Relaxed structures from a DFT study of interstitial H in amorphous In-Ga-Zn oxide (In:Ga:Zn = 2:3:1)

They can include metastable forms and reference structures, such as a clean host or a free molecule. Learned potentials proposed many of the starting structures, and made any amorphous part.

A periodic cell (Ga36HIn24O102Zn12, charge -1), relaxed in HSE06:
175
Lattice="12.983 0 0 0 12.983 0 0 0 12.983" pbc="T T T"
O 2.929 11.718 0.049
O 0.177 4.223 0.081
Ga 8.899 4.558 0.076
O 8.801 10.346 0.114
Ga 4.816 12.248 0.139
In 1.988 9.87 0.248
O 5.373 9.971 0.523
Ga 9.858 8.942 0.628
O 6.585 12.383 0.563
In 7.709 1.097 0.771
Ga 6.179 6.307 0.788
O 0.299 12.479 0.813
Ga 4.987 3.331 0.885
Ga 11.956 5.308 0.934
Zn 7.182 10.613 1.02
Zn 1.876 3.502 1.055
O 12.652 7.041 1.109
H 9.715 11.702 1.242
O 4.195 0.519 1.393
O 11.59 2.214 1.369
O 3.086 8.775 1.636
In 2.156 12.974 1.571
O 8.973 3.832 1.702
O 5.772 4.819 1.75
O 11.21 9.635 1.705
Ga 9.844 2.086 1.79
In 2.105 6.868 1.924
O 9.054 7.947 1.932
O 6.233 7.604 2.028
Ga 4.868 8.837 1.961
O 0.704 9.956 2
Zn 12.065 11.491 1.989
O 10.078 12.192 2.004
O 1.568 1.874 2.186
O 1.652 4.883 2.411
Ga 12.3 8.335 2.431
O 4.19 2.946 2.495
Ga 12.712 1.731 2.689
O 6.761 1.767 2.73
O 11.669 5.001 2.712
Ga 5.052 1.187 2.894
O 7.707 10.615 2.921
O 3.672 6.624 3.272
O 12.419 0.067 3.386
In 7.766 3.439 3.439
O 0.803 7.722 3.427
O 2.458 11.836 3.389
Ga 9.454 8.746 3.527
Ga 9.169 11.599 3.492
Ga 0.281 4.632 3.576
In 4.553 4.769 3.577
Zn 7.12 6.884 3.622
Ga 1.573 10.188 3.579
O 9.641 2.289 3.682
O 5.087 9.372 3.723
O 5.349 12.254 3.772
In 10.264 5.855 3.949
O 11.069 7.771 3.858
O 8.312 5.367 3.981
O 0.154 2.91 4.092
Ga 6.274 10.723 4.061
Zn 2.204 2.361 4.176
O 10.138 10.279 4.27
O 3.978 1.24 4.475
Ga 3.724 12.365 4.628
O 8.151 8.144 4.698
O 6.127 3.821 4.817
O 0.258 10.753 4.821
O 8.576 12.768 4.759
In 4.099 7.878 4.918
O 2.396 9.195 4.929
O 5.681 6.395 4.975
Ga 9.719 1.206 5.124
O 3.328 3.853 5.091
O 0.536 5.559 5.158
Ga 1.035 7.421 5.221
In 0.029 12.842 5.349
Zn 11.603 9.87 5.475
O 1.518 1.225 5.701
O 10.912 5.077 5.733
O 6.838 10.655 5.819
O 11.086 0.37 6.028
In 5.137 2.313 5.963
O 2.573 6.861 6.161
O 8.978 2.4 6.327
Ga 6.253 5.189 6.34
O 12.958 8.5 6.332
O 3.431 11.703 6.307
Ga 7.501 12.3 6.272
Ga 2.772 5.035 6.367
In 7.033 8.42 6.379
O 6.495 0.828 6.543
Ga 12.669 4.725 6.602
In 1.616 10.248 6.613
Ga 10.08 3.794 6.744
O 4.973 8.547 6.773
O 10.662 10.597 7.061
O 11.786 3.2 7.202
O 0.457 11.808 7.22
Ga 1.816 2.145 7.253
O 1.501 4.007 7.257
O 7.242 6.49 7.265
O 3.667 1.715 7.415
O 6.248 3.528 7.404
O 4.345 5.385 7.386
Ga 10.57 12.378 7.548
O 8.718 12.67 7.639
Ga 3.806 12.884 7.769
O 12.803 6.071 7.909
O 10.388 7.84 7.87
Ga 12.222 7.809 7.909
Zn 4.538 10.208 7.882
In 7.852 1.706 8.008
O 9.225 4.596 8.071
Zn 9.037 6.465 8.121
O 7.938 9.188 8.102
O 2.713 9.351 8.134
Ga 9.748 9.536 8.206
In 4.009 7.378 8.352
O 5.295 11.945 8.354
O 0.863 1.493 8.661
O 11.63 -0.001 8.912
Ga 0.702 12.605 8.867
In 11.816 2.108 8.96
In 5.074 4.179 9.019
O 2.618 12.327 9.004
O 12.759 9.038 9.169
O 9.634 2.133 9.329
O 5.187 9.065 9.434
Ga 7.012 9.444 9.645
O 6.774 1.174 9.699
In 0.64 5.388 9.672
O 2.326 7.046 9.723
Zn 8.876 4.103 9.865
O 4.95 6.144 9.918
O 9.931 10.176 9.872
In 1.719 9.039 9.973
Ga 6.044 12.501 9.968
O 12.447 3.73 10.14
O 6.878 4.224 10.18
O 9.094 6.221 10.23
O 4.377 2.699 10.284
O 2.323 4.508 10.446
O 7.205 11.117 10.374
O 0.75 11.794 10.57
In 6.963 6.266 10.776
O 12.301 6.569 10.801
In 11.733 9.773 10.901
Zn 2.886 11.833 10.882
Zn 6.242 2.476 11.029
O 7.069 8.326 11.104
Ga 9.73 1.725 11.156
Ga 2.866 2.937 11.255
Ga 10.523 6.629 11.319
O 3.171 9.701 11.344
O 4.739 12.473 11.272
O 11.604 1.59 11.423
In 9.084 11.423 11.353
In 3.373 6.01 11.455
O 9.143 3.377 11.686
In 5.078 8.923 11.67
O 8.729 0.401 11.795
Ga 12.836 2.985 11.775
O 0.569 9.205 11.838
O 1.436 1.985 11.883
In 12.601 12.823 11.946
O 10.589 8.326 12.028
O 11.118 11.428 11.959
Zn 0.308 7.309 12.276
O 4.992 6.945 12.489
O 7.563 5.761 12.719
O 3.494 3.847 12.837
O 10.471 5.545 12.849
O 2.095 6.822 12.815
O 6.227 2.42 12.911
